Relaxed crystal structures

Ag4Cu8WP3S16 (Cm), relaxed in r2SCAN:
{"group": "Cm", "cell": {"a": 12.44, "b": 15.247, "c": 8.876, "beta": 134.46}, "sites": [["Ag", "2a", 0, 0, 0], ["Ag", "2a", 0.4923, 0, 0.9934], ["Ag", "4b", 0.0931, 0.2533, 0.6982], ["Cu", "4b", 0.2496, 0.1305, 0.5231], ["Cu", "4b", 0.262, 0.3752, 0.5266], ["Cu", "4b", 0.3242, 0.1279, 0.1624], ["Cu", "4b", 0.333, 0.374, 0.1795], ["W", "2a", 0.5685, 0, 0.6639], ["P", "2a", 0.0747, 0, 0.6639], ["P", "4b", 0.005, 0.2506, 0.0327], ["S", "2a", 0.1935, 0, 0.9826], ["S", "2a", 0.222, 0, 0.6258], ["S", "2a", 0.7025, 0, 0.0109], ["S", "2a", 0.7309, 0, 0.629], ["S", "4b", 0.0162, 0.1397, 0.1805], ["S", "4b", 0.0206, 0.3599, 0.1873], ["S", "4b", 0.1845, 0.2525, 0.0588], ["S", "4b", 0.3021, 0.2523, 0.7145], ["S", "4b", 0.4161, 0.1171, 0.4933], ["S", "4b", 0.4402, 0.3888, 0.5188]]}

Ag4Cu8PtP3S16 (P1), relaxed in r2SCAN:
{"group": "P1", "cell": {"a": 8.873, "b": 9.765, "c": 9.922, "alpha": 78.7, "beta": 116.71, "gamma": 63.61}, "sites": [["Ag", "1a", 0.1474, 0.4284, 0.5716], ["Ag", "1a", 0.8271, 0.5662, 0.9059], ["Ag", "1a", 0.1416, 0.9217, 0.0789], ["Ag", "1a", 0.817, 0.0842, 0.4247], ["Cu", "1a", 0.3064, 0.9637, 0.7911], ["Cu", "1a", 0.6593, 0.5415, 0.1962], ["Cu", "1a", 0.3085, 0.7054, 0.5475], ["Cu", "1a", 0.6543, 0.2806, 0.9769], ["Cu", "1a", 0.307, 0.454, 0.2822], ["Cu", "1a", 0.6536, 0.0387, 0.7054], ["Cu", "1a", 0.3048, 0.2007, 0.0362], ["Cu", "1a", 0.6703, 0.7801, 0.4571], ["Pt", "1a", 0.7855, 0.3644, 0.6508], ["P", "1a", 0.1714, 0.1455, 0.3482], ["P", "1a", 0.7979, 0.8394, 0.1533], ["P", "1a", 0.1654, 0.6518, 0.8449], ["S", "1a", 0.1184, 0.6404, 0.3524], ["S", "1a", 0.8446, 0.7691, 0.725], ["S", "1a", 0.7778, 0.5302, 0.4499], ["S", "1a", 0.1884, 0.8093, 0.6921], ["S", "1a", 0.651, 0.7409, 0.0253], ["S", "1a", 0.3167, 0.1223, 0.5932], ["S", "1a", 0.6269, 0.4572, 0.774], ["S", "1a", 0.329, 0.8934, 0.3819], ["S", "1a", 0.1291, 0.1238, 0.8711], ["S", "1a", 0.8521, 0.2616, 0.2356], ["S", "1a", 0.7645, 0.0227, 0.9714], ["S", "1a", 0.1937, 0.3001, 0.1908], ["S", "1a", 0.6306, 0.2427, 0.5308], ["S", "1a", 0.3221, 0.6198, 0.0925], ["S", "1a", 0.6504, 0.9624, 0.2532], ["S", "1a", 0.3104, 0.4011, 0.8734]]}

Ag4Cu8RhP3S16 (Cm), relaxed in r2SCAN:
{"group": "Cm", "cell": {"a": 12.367, "b": 15.262, "c": 8.82, "beta": 134.39}, "sites": [["Ag", "2a", 0, 0, 0], ["Ag", "2a", 0.499, 0, 0.9872], ["Ag", "4b", 0.0915, 0.244, 0.6849], ["Cu", "4b", 0.2563, 0.3711, 0.5166], ["Cu", "4b", 0.2682, 0.1233, 0.5299], ["Cu", "4b", 0.3276, 0.371, 0.1644], ["Cu", "4b", 0.3345, 0.1224, 0.1754], ["Rh", "2a", 0.0754, 0, 0.6641], ["P", "2a", 0.5805, 0, 0.6627], ["P", "4b", 0.0092, 0.2492, 0.0302], ["S", "2a", 0.2035, 0, 0.006], ["S", "2a", 0.2345, 0, 0.6251], ["S", "2a", 0.6999, 0, 0.9826], ["S", "2a", 0.7278, 0, 0.6238], ["S", "4b", 0.0197, 0.3605, 0.1761], ["S", "4b", 0.0241, 0.1408, 0.1854], ["S", "4b", 0.1893, 0.2469, 0.0542], ["S", "4b", 0.3061, 0.2496, 0.7101], ["S", "4b", 0.4227, 0.3849, 0.4915], ["S", "4b", 0.4446, 0.1114, 0.5169]]}

Ag4Cu8AuP3S16 (P1), relaxed in r2SCAN:
{"group": "P1", "cell": {"a": 8.908, "b": 9.752, "c": 9.957, "alpha": 79.16, "beta": 117.12, "gamma": 63.6}, "sites": [["Ag", "1a", 0.1474, 0.4284, 0.5716], ["Ag", "1a", 0.8022, 0.5786, 0.8903], ["Ag", "1a", 0.1095, 0.9396, 0.0581], ["Ag", "1a", 0.7969, 0.0958, 0.4187], ["Cu", "1a", 0.2856, 0.9746, 0.782], ["Cu", "1a", 0.6355, 0.5497, 0.1801], ["Cu", "1a", 0.2867, 0.7145, 0.5365], ["Cu", "1a", 0.6337, 0.2894, 0.9642], ["Cu", "1a", 0.2836, 0.4626, 0.2694], ["Cu", "1a", 0.6313, 0.0531, 0.6945], ["Cu", "1a", 0.291, 0.2035, 0.0329], ["Cu", "1a", 0.6481, 0.7887, 0.4488], ["Au", "1a", 0.7551, 0.4003, 0.6275], ["P", "1a", 0.1491, 0.1546, 0.3362], ["P", "1a", 0.7759, 0.8486, 0.1431], ["P", "1a", 0.1453, 0.6613, 0.8354], ["S", "1a", 0.0964, 0.6508, 0.3394], ["S", "1a", 0.8237, 0.7802, 0.7154], ["S", "1a", 0.7701, 0.5454, 0.4306], ["S", "1a", 0.1664, 0.8184, 0.6818], ["S", "1a", 0.6281, 0.7512, 0.0115], ["S", "1a", 0.2973, 0.1285, 0.5829], ["S", "1a", 0.601, 0.4687, 0.7649], ["S", "1a", 0.3049, 0.9035, 0.3678], ["S", "1a", 0.1122, 0.1328, 0.8627], ["S", "1a", 0.8313, 0.2682, 0.2263], ["S", "1a", 0.7413, 0.0322, 0.9613], ["S", "1a", 0.1663, 0.3117, 0.1765], ["S", "1a", 0.6033, 0.2534, 0.5169], ["S", "1a", 0.3004, 0.6313, 0.0825], ["S", "1a", 0.6339, 0.9709, 0.2466], ["S", "1a", 0.2905, 0.409, 0.8679]]}
